Relaxed structures: ZnS0.25Te0.75/MgS on ZnSe0.55Te0.45(001)

Each layer is strained to the substrate's lattice, and an alloy is one quasirandom cell.

Bulk ZnS0.25Te0.75, strained in its (001) plane (4 S, 12 Te and 16 Zn atoms), relaxed in r2SCAN+rVV10:
32
Lattice="8.2661 0 0 0 8.2661 0 0 0 11.9317" pbc="T T T"
Zn 0.01 3.952 0.608
Zn 4.113 3.942 0.652
Zn 0.144 0.158 0.754
Zn 3.979 0.175 0.785
S 2.037 0.102 2.184
Te 6.216 0.08 2.187
Te 2.039 4.083 2.21
Te 6.219 4.055 2.191
Zn 2.045 6.393 3.506
Zn 6.202 6.207 3.646
Zn 1.925 1.931 3.708
Zn 6.373 2.059 3.859
S 0.046 2.041 5.174
Te 4.113 2.047 5.164
Te 0.028 6.223 5.184
Te 4.092 6.223 5.168
Zn 0.01 0.179 6.61
Zn 0.023 3.952 6.579
Zn 4.11 4.112 6.723
Zn 4.143 0.023 6.752
Te 2.041 0.076 8.249
Te 6.23 4.058 8.249
Te 6.241 0.087 8.25
Te 2.03 4.037 8.253
Zn 2.045 6.189 9.659
Zn 6.223 6.221 9.696
Zn 6.19 2.046 9.99
Zn 2.068 2.051 9.968
S 0.023 2.022 11.223
S 4.101 2.026 11.235
Te 4.111 6.221 11.241
Te 0.023 6.222 11.25

A superlattice of the two layers (24 Mg, 30 S, 18 Te and 24 Zn atoms), relaxed in r2SCAN:
96
Lattice="8.2661 0 0 0 8.2661 0 0 0 33.9831" pbc="T T T"
Zn 0.026 4.152 0.588
Zn 0.142 0.006 0.735
Zn 4.109 4.106 0.673
Zn 3.988 0.03 0.798
S 2.033 0.04 2.178
Te 6.229 0.018 2.184
Te 2.033 4.131 2.214
Te 6.235 4.106 2.175
Zn 2.044 6.39 3.56
Zn 1.929 1.925 3.656
Zn 6.212 6.195 3.705
Zn 6.381 2.054 3.792
S 0.046 2.04 5.141
Te 4.122 2.045 5.126
Te 0.034 6.219 5.227
Te 4.096 6.221 5.201
Zn 0.019 0.195 6.614
Zn 0.024 3.933 6.589
Zn 4.111 4.094 6.724
Zn 4.152 0.037 6.755
Te 2.047 0.074 8.255
Te 6.247 0.087 8.257
Te 2.033 4.026 8.26
Te 6.228 4.051 8.255
Zn 2.043 6.182 9.673
Zn 6.223 6.218 9.711
Zn 2.058 2.044 9.979
Zn 6.18 2.043 9.995
S 0.015 2.018 11.24
S 4.096 2.027 11.245
Te 0.023 6.21 11.27
Te 4.111 6.219 11.256
Zn 0.007 3.938 12.576
Zn 4.111 3.937 12.605
Zn 0.136 0.153 12.706
Zn 3.983 0.182 12.736
S 2.037 0.112 14.134
Te 6.211 0.082 14.146
Te 6.211 4.029 14.155
Te 2.042 4.068 14.167
Zn 2.041 6.396 15.437
Zn 6.179 6.194 15.587
Zn 1.93 1.929 15.693
Zn 6.362 2.043 15.854
Te 0.023 6.228 17.092
Te 4.073 6.228 17.099
S 0.047 2.029 17.172
Te 4.103 2.034 17.182
Mg 0.001 0.138 18.743
Mg 0.031 3.985 18.676
Mg 4.104 4.147 18.878
Mg 4.13 8.247 18.942
S 6.249 4.115 20.097
S 2.014 0.018 20.179
S 6.251 0.02 20.167
S 2.012 4.113 20.155
Mg 2.052 2.073 21.519
Mg 6.212 2.086 21.497
Mg 2.021 6.193 21.476
Mg 6.246 6.183 21.454
S 4.137 2.074 22.809
S 8.26 2.074 22.848
S 4.138 6.196 22.751
S 8.26 6.196 22.844
Mg 4.131 4.15 24.13
Mg 4.133 8.254 24.121
Mg 8.265 0.001 24.162
Mg 0.001 4.136 24.173
S 2.077 0 25.477
S 6.188 0 25.47
S 2.078 4.14 25.478
S 6.188 4.139 25.471
Mg 2.071 2.072 26.815
Mg 6.196 2.071 26.799
Mg 2.069 6.201 26.82
Mg 6.198 6.202 26.803
S 4.142 2.079 28.138
S 8.258 2.078 28.136
S 4.142 6.197 28.137
S 8.258 6.197 28.135
Mg 4.145 0.005 29.454
Mg 8.255 0.002 29.464
Mg 4.156 4.139 29.481
Mg 8.245 4.141 29.49
S 2.074 0.001 30.757
S 6.194 0.002 30.8
S 2.073 4.143 30.78
S 6.195 4.144 30.862
Mg 2.073 2.066 32.082
Mg 2.091 6.212 32.099
Mg 6.194 2.043 32.166
Mg 6.182 6.238 32.183
S 0.038 2.042 33.431
S 0.041 6.248 33.428
S 4.094 2.035 33.459
S 4.097 6.236 33.51
